Relaxed structures from a DFT study of an O vacancy near the interface of amorphous Al2O3 on β-Ga2O3(-201)

They can include metastable forms and reference structures, such as a clean host or a free molecule. Learned potentials proposed many of the starting structures, and made any amorphous part.

A reaction's end (Al48Ga60H2O161), relaxed in r2SCAN under constraints:
271
Lattice="10.5862 0 0 0.3246 10.5813 0 0 0 25.3893" pbc="T T T"
Al 0.464 9.921 0.034
Ga 5.975 8.669 0.13
Ga 3.684 6.647 0.222
Ga 7.832 0.131 0.423
Ga 9.883 2.244 0.352
Ga 1.694 4.227 0.446
O 3.382 4.846 0.831
O 5.454 6.93 0.794
O 7.606 9.066 1.047
O 0.988 2.664 1.094
O 0.4 5.506 1.077
O 4.768 9.941 1.109
O 9.596 0.457 1.185
O 3.886 1.901 1.242
O 6.21 4.008 1.163
O 8.392 6.125 1.167
O 6.657 1.422 1.27
O 2.616 7.682 1.29
O 10.495 8.48 1.315
O 1.854 10.419 1.318
O 8.819 3.376 1.412
Ga 6.465 5.872 2.025
Ga 4.348 3.751 2.09
Ga 2.085 1.591 2.232
Ga 1.046 7.175 2.248
Ga 8.698 8.013 2.188
Ga 3.22 9.265 2.17
Ga 5.077 0.781 2.421
Ga 7.278 2.887 2.483
Ga 9.391 4.936 2.478
Ga 10.851 10.102 2.633
O 4.948 5.297 3.135
O 2.773 3.198 3.169
O 7.131 7.348 3.163
O 3.325 0.375 3.301
O 5.512 2.515 3.337
O 9.903 6.706 3.261
O 7.674 4.629 3.359
O 2.081 6.02 3.429
O 4.297 8.178 3.42
O 1.499 8.823 3.41
O 0.639 1.066 3.491
O 9.269 9.435 3.46
O 6.463 10.245 3.513
O 8.336 1.756 3.599
O 10.531 3.919 3.571
Ga 3.793 6.486 3.957
Ga 5.997 8.524 4.016
Ga 10.019 2.254 4.149
Ga 1.669 4.347 4.071
Ga 7.804 0.091 4.154
Ga 9.763 6.881 5.131
Ga 3.204 0.52 5.156
Ga 5.388 2.647 5.194
Ga 7.569 4.768 5.207
Ga 1.392 8.952 5.25
O 4.905 0.957 5.718
O 7.086 3.08 5.75
O 9.274 5.205 5.726
O 0.859 7.276 5.74
O 3.078 9.431 5.753
O 4.233 3.842 5.936
O 1.502 4.484 5.933
O 6.417 5.963 5.941
O 3.674 6.603 5.864
O 8.617 8.056 5.946
O 5.872 8.709 5.898
O 7.699 0.26 5.994
O 2.074 1.715 5.962
O 9.883 2.386 5.996
O 10.804 10.168 5.977
Ga 4.862 5.382 6.941
Ga 4.111 8.351 6.94
Ga 0.517 1.133 6.984
Ga 8.119 2.024 7.008
Ga 2.692 3.251 6.973
Ga 10.304 4.141 6.98
Ga 1.912 6.232 6.951
Ga 7.062 7.49 6.957
Ga 9.245 9.59 6.982
Ga 6.266 10.483 6.97
O 9.332 0.776 8.002
O 6.561 1.442 8.005
O 0.933 2.897 7.99
O 8.748 3.567 8.008
O 3.114 5.02 7.977
O 0.363 5.658 8.001
O 5.288 7.125 7.969
O 2.54 7.777 7.958
O 7.474 9.235 7.981
O 4.73 9.888 7.983
O 1.556 0.065 8.217
O 3.738 2.188 8.204
O 5.906 4.316 8.2
O 8.098 6.421 8.204
O 10.287 8.527 8.21
Ga 3.254 0.505 8.763
Ga 5.418 2.644 8.788
Ga 7.591 4.756 8.786
Ga 9.792 6.853 8.777
Ga 1.397 8.961 8.774
Ga 0.807 3.042 9.847
Ga 2.981 5.158 9.845
Ga 5.176 7.262 9.836
Ga 7.357 9.387 9.84
Ga 9.215 0.909 9.858
O 0.319 1.363 10.412
O 2.506 3.472 10.394
O 4.676 5.587 10.397
O 6.875 7.702 10.38
O 9.049 9.811 10.414
O 5.868 0.012 10.592
O 3.13 0.646 10.624
O 8.059 2.115 10.626
O 10.233 4.239 10.614
O 1.834 6.354 10.648
O 9.679 7.007 10.64
O 4.018 8.448 10.62
O 1.266 9.1 10.632
O 5.311 2.779 10.652
O 7.489 4.884 10.655
Ga 1.366 0.289 11.633
Ga 6.5 1.527 11.639
Ga 8.69 3.658 11.636
Ga 7.896 6.649 11.643
Ga 4.656 9.999 11.619
Ga 3.538 2.42 11.664
Ga 5.7 4.538 11.675
Ga 0.278 5.77 11.666
Ga 2.46 7.884 11.66
Ga 10.095 8.745 11.669
O 1.986 1.826 12.638
O 4.139 3.972 12.649
O 6.289 6.12 12.587
O 10.715 10.304 12.626
O 4.731 1.175 12.715
O 6.941 3.274 12.729
O 9.173 5.452 12.715
O 8.536 8.162 12.67
O 2.886 9.618 12.669
O 7.543 0.446 12.826
O 1.321 4.69 12.838
O 0.7 7.56 12.788
O 5.712 8.943 12.817
O 9.704 2.62 12.874
O 3.461 6.86 12.95
Ga 9.231 0.916 13.359
Ga 0.832 3.027 13.404
Ga 5.164 7.306 13.428
Ga 7.393 9.356 13.443
Ga 2.983 5.159 13.464
H 7.523 5.295 14.334
Al 2.81 9.712 14.442
Al 4.651 1.161 14.522
Al 6.777 3.277 14.504
Al 9.062 5.783 14.494
Al 0.591 7.662 14.613
O 4.464 10.105 14.943
O 6.288 1.678 14.984
H 8.678 3.491 15.127
O 10.734 5.989 15.086
O 1.329 0.245 15.15
O 9.126 0.963 15.199
O 0.761 2.913 15.234
O 5.572 4.406 15.197
O 2.199 8.218 15.17
O 2.846 5.032 15.268
O 5.442 7.324 15.261
O 7.274 9.543 15.271
O 3.533 2.28 15.368
O 8.134 6.969 15.421
O 10.052 8.801 15.414
Al 6.595 5.964 15.669
Al 1.885 1.713 16.028
Al 7.302 0.654 16.14
Al 4.042 3.886 16.113
Al 10.589 10.364 16.147
Al 9.663 2.67 16.218
Al 5.609 9.011 16.185
Al 1.33 5.136 16.436
Al 8.503 8.385 16.52
O 7.965 2.271 17.027
Al 2.363 8.283 16.982
O 5.644 0.139 17.068
O 0.139 1.366 17.136
O 10.44 4.165 17.177
O 7.074 5.197 17.193
O 1.502 6.761 17.342
O 3.977 9.013 17.263
O 8.722 10.214 17.276
O 2.635 4.138 17.433
O 6.768 8.152 17.396
O 1.082 9.456 17.461
O 2.627 1.018 17.561
O 5.112 3.56 17.699
O 9.338 7.226 17.766
Al 4.108 0.111 17.925
Al 6.985 3.406 18.065
Al 1.103 0.415 18.305
Al 8.194 5.962 18.302
Al 3.799 4.114 18.736
Al 0.343 7.405 18.718
Al 7.78 0.509 18.858
Al 10.188 4.103 18.924
O 8.433 4.275 18.988
Al 6.612 8.267 19.145
O 6.633 1.906 19.159
O 10.723 5.723 19.568
O 2.099 7.892 19.629
O 4.375 0.43 19.675
O 4.158 5.554 19.681
O 7.443 6.766 19.698
O 4.909 8.333 19.742
O 7.536 9.618 19.758
O 9.138 0.673 19.914
O 0.445 2.867 19.864
O 10.309 8.579 19.945
O 1.168 0.166 19.975
O 3.48 2.927 20.007
Al 3.6 7.167 20.141
Al 5.221 2.058 20.276
Al 1.929 3.056 20.822
Al 4.41 9.711 20.815
Al 10.521 1.265 20.915
Al 1.231 9.097 20.867
Al 9.06 9.583 20.888
O 5.811 3.705 20.978
Al 5.025 5.283 21.35
Al 0.327 5.8 21.316
Al 7.98 6.465 21.371
O 1.664 4.64 21.685
O 9.238 5.216 21.836
O 4.081 6.844 21.825
O 2.91 9.412 21.782
O 8.638 8 21.921
O 10.603 10.226 21.94
O 5.407 1.458 21.977
O 1.566 1.814 21.963
O 0.908 7.304 22.011
O 6.407 6.225 22.076
O 5.535 9.305 22.107
O 9.491 2.193 22.25
O 8.147 10.52 22.343
Al 6.162 0.053 22.758
Al 5.609 3.118 22.768
O 4.293 4.392 22.781
Al 5.485 7.624 22.837
Al 8.891 3.722 22.903
Al 9.264 0.63 23.229
Al 2.651 4.741 23.181
O 7.194 3.688 23.5
Al 3.106 9.391 23.571
Al 1.74 1.703 23.685
Al 0.98 7.351 23.744
Al 8.625 8.273 23.67
O 6.919 7.945 24.001
O 3.058 0.514 24.109
O 2.066 3.388 24.163
O 2.192 6.111 24.23
O 9.866 7.025 24.244
O 4.269 8.139 24.204
O 1.528 8.933 24.273
O 0.241 1.011 24.37
O 5.275 2.399 24.414
O 9.757 4.131 24.414
O 9.415 9.706 24.415
O 6.205 10.483 24.515
O 8.263 1.655 24.686
Al 4.492 0.955 25.153
Al 6.823 2.866 25.153
Al 9.584 5.642 25.301

A reaction's end (Al48Ga60H2O161), relaxed in r2SCAN:
271
Lattice="10.5862 0 0 0.3246 10.5813 0 0 0 25.3893" pbc="T T T"
Al 0.475 9.932 0.035
Ga 5.978 8.68 0.127
Ga 3.69 6.656 0.223
Ga 7.84 0.142 0.426
Ga 9.889 2.254 0.351
Ga 1.7 4.237 0.439
O 3.389 4.854 0.823
O 5.458 6.939 0.789
O 7.614 9.074 1.038
O 0.996 2.672 1.084
O 0.41 5.515 1.073
O 4.772 9.95 1.105
O 9.602 0.469 1.184
O 3.89 1.91 1.236
O 6.212 4.015 1.155
O 8.396 6.132 1.163
O 6.657 1.43 1.262
O 2.618 7.69 1.286
O 10.498 8.49 1.313
O 1.858 10.427 1.316
O 8.82 3.386 1.408
Ga 6.465 5.879 2.024
Ga 4.348 3.758 2.087
Ga 2.085 1.6 2.23
Ga 1.047 7.184 2.248
Ga 8.699 8.021 2.188
Ga 3.221 9.273 2.169
Ga 5.075 0.789 2.42
Ga 7.276 2.895 2.479
Ga 9.387 4.945 2.481
Ga 10.85 10.109 2.633
O 4.946 5.306 3.13
O 2.771 3.206 3.164
O 7.129 7.357 3.158
O 3.322 0.383 3.297
O 5.509 2.523 3.331
O 9.9 6.714 3.259
O 7.668 4.637 3.354
O 2.08 6.026 3.425
O 4.295 8.184 3.416
O 1.496 8.83 3.41
O 0.636 1.076 3.487
O 9.266 9.444 3.456
O 6.462 10.251 3.507
O 8.333 1.761 3.593
O 10.529 3.925 3.566
Ga 3.79 6.493 3.958
Ga 5.994 8.532 4.016
Ga 10.015 2.261 4.149
Ga 1.666 4.354 4.07
Ga 7.8 0.099 4.155
Ga 9.749 6.889 5.131
Ga 3.188 0.527 5.154
Ga 5.372 2.653 5.191
Ga 7.553 4.775 5.204
Ga 1.378 8.959 5.251
O 4.891 0.962 5.711
O 7.071 3.086 5.741
O 9.261 5.211 5.718
O 0.846 7.281 5.736
O 3.064 9.437 5.749
O 4.213 3.847 5.93
O 1.488 4.49 5.932
O 6.4 5.971 5.934
O 3.661 6.61 5.862
O 8.6 8.065 5.94
O 5.858 8.715 5.896
O 7.684 0.265 5.993
O 2.054 1.721 5.958
O 9.867 2.393 5.993
O 10.787 10.174 5.975
Ga 4.845 5.387 6.937
Ga 4.093 8.356 6.939
Ga 0.497 1.139 6.986
Ga 8.101 2.032 7.007
Ga 2.672 3.256 6.972
Ga 10.283 4.147 6.98
Ga 1.894 6.236 6.953
Ga 7.046 7.496 6.955
Ga 9.227 9.596 6.985
Ga 6.249 10.488 6.97
O 9.312 0.783 8
O 6.541 1.449 7.998
O 0.909 2.903 7.989
O 8.724 3.578 8.003
O 3.097 5.026 7.98
O 0.343 5.663 7.998
O 5.27 7.129 7.967
O 2.521 7.783 7.955
O 7.454 9.237 7.985
O 4.71 9.895 7.978
O 1.534 0.068 8.216
O 3.715 2.19 8.195
O 5.883 4.322 8.192
O 8.079 6.429 8.198
O 10.268 8.528 8.206
Ga 3.232 0.509 8.761
Ga 5.394 2.649 8.779
Ga 7.566 4.767 8.787
Ga 9.771 6.855 8.783
Ga 1.375 8.964 8.773
Ga 0.77 3.051 9.848
Ga 2.96 5.157 9.85
Ga 5.153 7.264 9.834
Ga 7.335 9.378 9.848
Ga 9.183 0.919 9.857
O 0.291 1.367 10.414
O 2.472 3.472 10.394
O 4.652 5.596 10.416
O 6.845 7.697 10.405
O 9.029 9.815 10.406
O 5.849 0.006 10.6
O 3.103 0.644 10.621
O 8.027 2.123 10.621
O 5.266 2.776 10.634
O 10.193 4.243 10.617
O 7.446 4.908 10.646
O 9.654 7.008 10.641
O 3.988 8.45 10.606
O 1.24 9.097 10.631
O 1.806 6.345 10.654
Ga 1.338 0.285 11.627
Ga 6.466 1.548 11.643
Ga 8.636 3.675 11.644
Ga 4.632 9.994 11.616
Ga 3.512 2.414 11.652
Ga 5.675 4.536 11.684
Ga 0.23 5.775 11.677
Ga 7.868 6.646 11.684
Ga 2.438 7.876 11.653
Ga 10.069 8.745 11.661
O 1.962 1.815 12.641
O 4.103 3.964 12.645
O 8.509 8.186 12.649
O 10.689 10.302 12.628
O 4.717 1.176 12.701
O 6.888 3.299 12.689
O 9.093 5.436 12.722
O 6.3 6.078 12.686
O 2.859 9.607 12.658
O 7.507 0.458 12.831
O 1.269 4.682 12.842
O 0.659 7.533 12.783
O 5.671 8.922 12.821
O 9.66 2.624 12.881
O 3.443 6.851 12.939
Ga 9.199 0.917 13.351
Ga 0.794 3.011 13.387
Ga 2.943 5.153 13.433
Ga 7.355 9.361 13.408
Ga 5.143 7.283 13.452
Al 2.788 9.692 14.426
Al 4.693 1.223 14.506
Al 6.914 3.504 14.51
Al 8.965 5.457 14.562
Al 0.511 7.589 14.603
O 4.438 10.161 14.918
O 6.31 1.826 14.967
O 10.673 5.927 15.116
O 2.135 8.197 15.145
O 1.302 0.194 15.173
O 9.117 0.972 15.196
O 0.735 2.828 15.219
O 5.572 4.565 15.207
O 2.816 5.012 15.234
O 7.257 9.536 15.248
O 7.928 6.785 15.276
O 5.283 7.411 15.305
O 3.534 2.302 15.353
O 9.965 8.746 15.407
Al 6.372 6.091 15.889
Al 1.918 1.664 15.978
Al 7.303 0.74 16.09
Al 4.054 3.904 16.095
Al 5.548 9.09 16.148
Al 10.514 10.315 16.169
Al 9.789 2.599 16.321
Al 1.384 5.137 16.449
Al 8.407 8.308 16.394
H 8.668 4.953 16.506
H 9.261 5.377 16.678
O 8.021 2.449 16.907
Al 2.346 8.277 16.944
O 5.613 0.183 17.014
O 0.096 1.278 17.177
O 3.935 9.06 17.248
O 10.658 4.023 17.252
O 1.485 6.764 17.331
O 6.727 8.148 17.347
O 8.68 10.286 17.253
O 2.735 4.229 17.429
O 6.806 5.333 17.425
O 1.031 9.395 17.476
O 2.599 1.028 17.552
O 5.124 3.459 17.674
O 9.277 7.252 17.718
Al 4.098 0.152 17.91
Al 6.98 3.428 18.052
Al 1.102 0.361 18.303
Al 8.16 5.982 18.341
Al 3.868 4.114 18.733
Al 0.324 7.448 18.679
Al 7.808 0.477 18.865
O 8.469 4.291 18.925
Al 10.228 4.109 18.951
O 6.693 1.901 19.116
Al 6.612 8.274 19.122
O 10.708 5.757 19.551
O 2.107 7.884 19.633
O 4.402 0.442 19.657
O 4.212 5.563 19.67
O 7.468 6.813 19.734
O 4.912 8.345 19.717
O 7.544 9.611 19.752
O 9.16 0.663 19.919
O 0.456 2.871 19.9
O 10.308 8.579 19.943
O 1.19 0.15 19.975
O 3.508 2.934 20
Al 3.616 7.167 20.127
Al 5.264 2.058 20.249
Al 1.96 3.062 20.823
Al 4.422 9.719 20.802
Al 10.549 1.263 20.921
O 5.849 3.708 20.949
Al 1.243 9.079 20.874
Al 9.075 9.585 20.903
Al 5.056 5.289 21.337
Al 0.345 5.825 21.299
Al 8 6.489 21.398
O 1.685 4.661 21.667
O 9.258 5.227 21.829
O 4.103 6.848 21.812
O 2.929 9.416 21.779
O 8.662 8.017 21.944
O 10.622 10.227 21.944
O 5.436 1.462 21.953
O 1.596 1.815 21.962
O 0.92 7.325 22.01
O 6.426 6.226 22.089
O 5.555 9.308 22.087
O 9.511 2.198 22.25
O 8.162 10.533 22.338
O 4.308 4.384 22.749
Al 6.175 0.056 22.751
Al 5.63 3.117 22.75
Al 5.495 7.633 22.833
Al 8.909 3.729 22.899
Al 9.277 0.638 23.231
Al 2.671 4.753 23.167
O 7.209 3.692 23.487
Al 3.116 9.402 23.569
Al 1.753 1.714 23.686
Al 0.993 7.362 23.745
Al 8.637 8.28 23.692
O 6.928 7.954 24.001
O 3.068 0.524 24.108
O 2.078 3.404 24.152
O 2.211 6.123 24.217
O 9.88 7.03 24.248
O 4.28 8.151 24.196
O 1.539 8.943 24.272
O 0.252 1.021 24.368
O 5.287 2.405 24.398
O 9.768 4.139 24.412
O 9.427 9.718 24.417
O 6.209 10.489 24.505
O 8.271 1.664 24.683
Al 4.503 0.965 25.149
Al 6.83 2.875 25.146
Al 9.593 5.647 25.303

A reaction's end (Al48Ga60H2O161), relaxed in r2SCAN:
271
Lattice="10.5862 0 0 0.3246 10.5813 0 0 0 25.3893" pbc="T T T"
Al 0.478 9.935 0.033
Ga 5.98 8.68 0.121
Ga 3.692 6.657 0.222
Ga 7.839 0.141 0.42
Ga 9.89 2.255 0.351
Ga 1.702 4.239 0.442
O 3.389 4.856 0.83
O 5.46 6.939 0.788
O 7.612 9.076 1.04
O 0.995 2.675 1.088
O 0.411 5.518 1.074
O 4.775 9.952 1.104
O 9.602 0.469 1.182
O 3.892 1.912 1.236
O 6.213 4.016 1.156
O 8.398 6.132 1.161
O 6.658 1.43 1.262
O 2.62 7.69 1.286
O 10.498 8.49 1.312
O 1.859 10.428 1.316
O 8.819 3.384 1.409
Ga 6.464 5.878 2.022
Ga 4.349 3.756 2.088
Ga 2.085 1.599 2.229
Ga 1.048 7.183 2.246
Ga 8.698 8.02 2.184
Ga 3.223 9.274 2.165
Ga 5.076 0.787 2.417
Ga 7.276 2.892 2.478
Ga 9.386 4.944 2.478
Ga 10.849 10.107 2.631
O 4.947 5.304 3.132
O 2.771 3.204 3.167
O 7.129 7.354 3.158
O 3.322 0.382 3.295
O 5.509 2.521 3.331
O 9.898 6.711 3.259
O 7.669 4.634 3.354
O 2.078 6.025 3.426
O 4.294 8.183 3.416
O 1.494 8.828 3.408
O 0.635 1.073 3.488
O 9.265 9.441 3.457
O 6.46 10.25 3.509
O 8.33 1.759 3.596
O 10.526 3.924 3.567
Ga 3.789 6.491 3.954
Ga 5.993 8.529 4.013
Ga 10.014 2.259 4.147
Ga 1.664 4.352 4.067
Ga 7.799 0.095 4.154
Ga 9.744 6.882 5.129
Ga 3.184 0.521 5.151
Ga 5.368 2.647 5.189
Ga 7.551 4.768 5.203
Ga 1.373 8.953 5.248
O 4.886 0.957 5.712
O 7.066 3.08 5.744
O 9.257 5.205 5.722
O 0.841 7.276 5.737
O 3.059 9.432 5.748
O 4.211 3.84 5.932
O 1.483 4.485 5.93
O 6.398 5.962 5.937
O 3.658 6.604 5.86
O 8.596 8.056 5.941
O 5.855 8.709 5.895
O 7.679 0.256 5.993
O 2.046 1.714 5.954
O 9.862 2.386 5.992
O 10.781 10.164 5.976
Ga 4.84 5.381 6.935
Ga 1.888 6.23 6.95
Ga 4.089 8.349 6.934
Ga 0.492 1.131 6.982
Ga 8.096 2.022 7.004
Ga 2.664 3.249 6.966
Ga 10.279 4.14 6.981
Ga 7.043 7.488 6.955
Ga 9.223 9.585 6.986
Ga 6.244 10.478 6.967
O 9.304 0.771 7.997
O 6.534 1.441 7.995
O 0.903 2.896 7.988
O 8.72 3.567 8.004
O 3.09 5.019 7.976
O 0.34 5.655 8.003
O 5.266 7.124 7.966
O 2.518 7.775 7.953
O 7.447 9.225 7.986
O 4.704 9.886 7.976
O 1.527 0.058 8.211
O 3.702 2.182 8.188
O 5.879 4.319 8.198
O 8.076 6.421 8.205
O 10.259 8.515 8.213
Ga 3.224 0.5 8.757
Ga 5.382 2.641 8.763
Ga 7.565 4.758 8.787
Ga 9.767 6.842 8.795
Ga 1.37 8.954 8.77
Ga 0.764 3.04 9.848
Ga 2.938 5.154 9.84
Ga 5.145 7.265 9.828
Ga 7.325 9.356 9.85
Ga 9.174 0.902 9.852
O 0.279 1.357 10.406
O 2.464 3.47 10.393
O 4.633 5.596 10.402
O 6.838 7.676 10.415
O 9.017 9.8 10.405
O 3.09 0.637 10.616
O 8.019 2.111 10.612
O 5.246 2.766 10.619
O 10.187 4.236 10.615
O 3.975 8.44 10.607
O 1.231 9.089 10.627
O 6.154 10.572 10.584
O 7.447 4.893 10.654
O 1.793 6.339 10.655
O 9.643 6.984 10.659
Ga 1.325 0.279 11.624
Ga 6.449 1.524 11.613
Ga 8.643 3.654 11.637
Ga 5.653 4.534 11.628
Ga 4.614 9.986 11.613
Ga 3.493 2.407 11.655
Ga 0.231 5.757 11.685
Ga 7.863 6.625 11.713
Ga 2.425 7.868 11.659
Ga 10.061 8.733 11.66
O 1.941 1.814 12.63
O 6.838 3.265 12.647
O 10.675 10.293 12.616
O 4.688 1.161 12.702
O 4.107 3.954 12.656
O 6.282 6.049 12.689
O 8.502 8.171 12.656
O 2.85 9.603 12.656
O 7.489 0.448 12.811
O 1.268 4.671 12.847
O 9.1 5.402 12.766
O 0.664 7.547 12.783
O 5.669 8.912 12.804
O 9.653 2.614 12.877
O 3.434 6.838 12.947
Ga 9.183 0.906 13.339
Ga 0.786 3.004 13.421
Ga 5.133 7.281 13.444
Ga 7.348 9.356 13.41
Ga 2.936 5.141 13.468
Al 6.515 3.454 14.379
Al 2.785 9.698 14.425
Al 4.641 1.167 14.515
Al 9.151 5.482 14.6
Al 0.549 7.665 14.603
H 7.601 4.569 14.713
O 6.251 1.794 14.938
O 4.442 10.109 14.916
H 9.355 3.913 15.091
O 0.188 6.023 15.136
O 1.301 0.205 15.158
O 9.101 0.972 15.167
O 0.827 2.854 15.243
O 5.378 4.553 15.191
O 2.167 8.216 15.164
O 7.282 9.52 15.247
O 2.767 5.019 15.264
O 8.063 6.733 15.313
O 5.4 7.367 15.281
O 3.53 2.277 15.374
O 9.984 8.782 15.415
Al 6.469 5.964 15.743
Al 1.906 1.652 16.002
Al 7.332 0.769 16.08
Al 3.956 3.9 16.139
Al 5.596 9.054 16.16
Al 10.492 10.37 16.181
Al 9.801 2.755 16.267
Al 8.45 8.277 16.392
Al 1.352 5.206 16.468
O 8.004 2.478 16.831
O 5.629 0.181 16.997
Al 2.353 8.322 16.969
O 0.115 1.365 17.152
O 10.564 4.181 17.24
O 6.964 5.25 17.276
O 3.97 9.048 17.255
O 8.71 10.329 17.256
O 1.516 6.806 17.373
O 6.781 8.158 17.357
O 2.68 4.229 17.475
O 1.04 9.456 17.47
O 2.614 1.021 17.562
O 5.115 3.516 17.683
O 9.318 7.215 17.706
Al 4.118 0.145 17.904
Al 7.002 3.436 17.999
Al 1.089 0.417 18.305
Al 8.188 5.968 18.309
Al 0.334 7.441 18.698
Al 3.855 4.134 18.751
Al 7.817 0.488 18.863
O 8.467 4.289 18.944
Al 10.224 4.138 18.956
O 6.702 1.915 19.085
Al 6.635 8.277 19.121
O 10.72 5.771 19.578
O 2.126 7.919 19.648
O 4.424 0.452 19.65
O 4.215 5.581 19.679
O 7.472 6.792 19.703
O 4.936 8.353 19.724
O 7.561 9.617 19.751
O 9.164 0.679 19.924
O 0.465 2.889 19.886
O 10.32 8.596 19.939
O 1.19 0.181 19.975
O 3.516 2.944 20.012
Al 3.628 7.188 20.136
Al 5.283 2.073 20.237
Al 1.962 3.072 20.823
Al 4.44 9.734 20.799
Al 10.549 1.28 20.923
Al 1.257 9.108 20.866
Al 9.086 9.593 20.899
O 5.856 3.718 20.953
Al 5.063 5.299 21.34
Al 0.353 5.83 21.32
Al 8.008 6.484 21.374
O 1.692 4.665 21.677
O 9.263 5.23 21.836
O 4.111 6.86 21.822
O 2.943 9.439 21.777
O 5.455 1.47 21.945
O 8.667 8.014 21.927
O 10.63 10.236 21.944
O 1.592 1.831 21.965
O 0.929 7.331 22.018
O 6.435 6.239 22.076
O 5.565 9.319 22.09
O 9.512 2.204 22.252
O 8.172 10.53 22.34
Al 5.637 3.124 22.747
Al 6.185 0.066 22.751
O 4.319 4.396 22.756
Al 5.506 7.642 22.83
Al 8.912 3.735 22.901
Al 9.284 0.641 23.23
Al 2.681 4.758 23.173
O 7.213 3.7 23.49
Al 3.126 9.412 23.566
Al 1.756 1.721 23.687
Al 1.002 7.37 23.75
Al 8.645 8.283 23.677
O 6.937 7.957 23.998
O 3.074 0.533 24.108
O 2.085 3.408 24.157
O 2.22 6.129 24.223
O 9.887 7.036 24.246
O 4.291 8.163 24.198
O 1.55 8.952 24.274
O 0.256 1.026 24.369
O 5.292 2.409 24.395
O 9.772 4.142 24.416
O 9.433 9.718 24.414
O 6.218 10.495 24.506
O 8.273 1.666 24.683
Al 4.509 0.971 25.148
Al 6.834 2.88 25.144
Al 9.596 5.654 25.301
